Relaxed structures: Fm-3m SnF3(110) on P42/mnm MnO2(110)

1 cell of SnF3(110) on 3 of MnO2(110), with [1-10] along [1-10]; the film is strained by +0.9% and −1.1% in the plane and −0.5% along its normal. The learned potential PET-MAD placed the film on the substrate, for up to three pairs of terminations. DFT then relaxed up to 6 Å on each side of the interface, with the rest of the substrate held and the rest of the film rigid, and the same atoms of each slab alone.

The strained slab of Fm-3m SnF3(110) alone (36 F and 12 Sn atoms), relaxed in r2SCAN+rVV10:
48
Lattice="0 6.1953 0 -8.5874 0 0 0 0 30.24" pbc="T T F"
F -4.097 6.074 6.838
F -4.097 3.165 6.872
F -6.464 4.632 7.581
Sn -0.059 4.638 7.702
Sn -4.478 4.634 8.018
F -2.764 4.645 8.952
F -8.357 3.174 9.111
F -8.348 6.134 9.074
F -5.163 3.167 9.378
F -5.162 6.125 9.357
F -2.975 1.538 9.813
Sn -4.75 1.541 10.548
Sn -0.376 1.541 10.551
F -6.691 1.546 10.901
F -4.39 0.15 11.914
F -4.356 2.924 11.913
F -0.089 3.25 12.136
F -0.06 6.025 12.143
F -2.042 4.567 13.543
Sn -4.367 4.635 13.553
Sn -0.073 4.635 13.553
F -6.691 4.702 13.558
F -0.096 3.248 14.967
F -0.063 6.022 14.966
F -4.382 0.152 15.189
F -4.353 2.928 15.196
F -6.336 1.47 16.597
Sn -4.367 1.537 16.606
Sn -0.074 1.537 16.607
F -2.397 1.604 16.612
F -4.39 0.15 18.02
F -4.356 2.924 18.02
F -0.089 3.25 18.242
F -0.06 6.025 18.249
F -6.322 4.614 19.299
Sn -8.254 4.632 19.621
Sn -3.952 4.632 19.603
F -1.471 4.657 20.325
F -7.872 0.063 20.806
F -7.902 2.993 20.79
F -4.371 0.072 21.119
F -4.357 3.031 21.154
F -1.675 1.527 21.512
Sn -8.402 1.53 22.244
F -6.408 1.532 22.505
Sn -4.049 1.532 22.528
F -0.159 0.068 23.419
F -0.149 3.003 23.4
